Relaxed structures: Fm-3m RbBr(100) on Fd-3m ZnAl2S4(100)

2 cells of RbBr(100) on 1 of ZnAl2S4(100), with [010] along [011]; the film is strained by +2.9% and +2.9% in the plane and −0.4% along its normal. The learned potential PET-MAD placed the film on the substrate, for up to three pairs of terminations. DFT then relaxed up to 6 Å on each side of the interface, with the rest of the substrate held and the rest of the film rigid, and the same atoms of each slab alone.

The interface (16 Al, 12 Br, 12 Rb, 32 S and 8 Zn atoms), relaxed in r2SCAN+rVV10:
80
Lattice="7.0583 0 0 0 7.0583 0 0 0 53.76" pbc="T T F"
S 6.508 1.681 6.76
S 4.134 5.443 7.2
Al 5.408 0.062 7.637
Zn 6.99 2.797 8.615
S 1.976 0.064 9.454
Al 3.59 5.366 9.46
S 1.865 3.522 9.704
S 5.11 3.474 9.849
S 5.212 0.098 9.889
Al 3.441 1.74 10.05
Zn 0.277 0.055 10.991
S 3.499 5.2 12.065
Al 1.733 3.616 12.223
Al 5.269 3.596 12.227
S 0.013 1.943 12.328
S 3.484 1.966 12.306
S 7.054 5.215 12.311
Zn 3.529 0 13.483
S 1.635 3.529 14.639
S 5.423 3.529 14.639
Al 0 1.765 14.731
Al 0 5.294 14.731
S 1.635 0 14.823
S 5.423 0 14.823
Zn 3.529 3.529 15.978
S 0 1.635 17.134
S 0 5.423 17.134
Al 1.765 0 17.226
Al 5.294 0 17.226
S 3.529 1.635 17.318
S 3.529 5.423 17.318
Zn 0 3.529 18.474
S 1.894 0 19.63
S 5.164 0 19.63
Al 3.529 1.765 19.722
Al 3.529 5.294 19.722
S 1.894 3.529 19.814
S 5.164 3.529 19.814
Zn 0 0 20.969
S 3.536 1.93 22.138
S 7.043 1.947 22.169
Al 1.757 3.585 22.229
Al 5.277 3.598 22.237
S 3.527 5.21 22.161
S 7.048 5.202 22.386
Zn 3.687 0.05 23.511
Al 7.01 1.704 24.424
S 1.587 3.486 24.617
S 5.434 3.508 24.713
S 1.667 0.083 24.799
Al 0.019 5.386 24.932
S 5.474 0.075 24.956
Zn 3.495 2.762 25.701
S 0.357 5.395 27.232
Al 1.766 7.056 27.216
S 3.183 1.623 27.565
Rb 5.292 6.995 29.769
Rb 1.681 3.474 29.914
Br 1.734 6.924 29.927
Br 5.265 3.51 30.031
Br 1.738 3.475 33.333
Rb 5.266 3.485 33.33
Br 5.279 7.015 33.274
Rb 1.75 7.006 33.354
Rb 1.745 3.484 36.729
Br 5.274 3.484 36.729
Br 1.745 7.013 36.729
Rb 5.274 7.013 36.729
Br 1.745 3.484 40.144
Rb 5.274 3.484 40.144
Rb 1.745 7.013 40.144
Br 5.274 7.013 40.144
Rb 1.757 3.492 43.571
Br 5.268 3.482 43.564
Br 1.738 7.011 43.564
Rb 5.286 7.021 43.571
Br 1.744 3.482 46.971
Rb 5.275 3.483 46.968
Rb 1.746 7.012 46.968
Br 5.274 7.011 46.971

The strained slab of Fm-3m RbBr(100) alone (12 Br and 12 Rb atoms), relaxed in r2SCAN+rVV10:
24
Lattice="7.0583 0 0 0 7.0583 0 0 0 30.24" pbc="T T F"
Rb 1.737 3.493 6.593
Br 5.269 3.491 6.58
Br 1.739 7.025 6.588
Rb 5.274 7.016 6.594
Br 1.746 3.492 9.992
Rb 5.277 3.488 9.979
Rb 1.753 7.018 9.98
Br 5.277 7.02 9.992
Rb 1.747 3.49 13.419
Br 5.277 3.49 13.419
Br 1.747 7.019 13.419
Rb 5.277 7.019 13.419
Br 1.747 3.49 16.833
Rb 5.277 3.49 16.833
Rb 1.747 7.019 16.833
Br 5.277 7.019 16.833
Rb 1.759 3.498 20.26
Br 5.27 3.488 20.253
Br 1.741 7.017 20.253
Rb 5.288 7.027 20.26
Br 1.747 3.488 23.66
Rb 5.277 3.489 23.657
Rb 1.748 7.018 23.657
Br 5.276 7.017 23.66
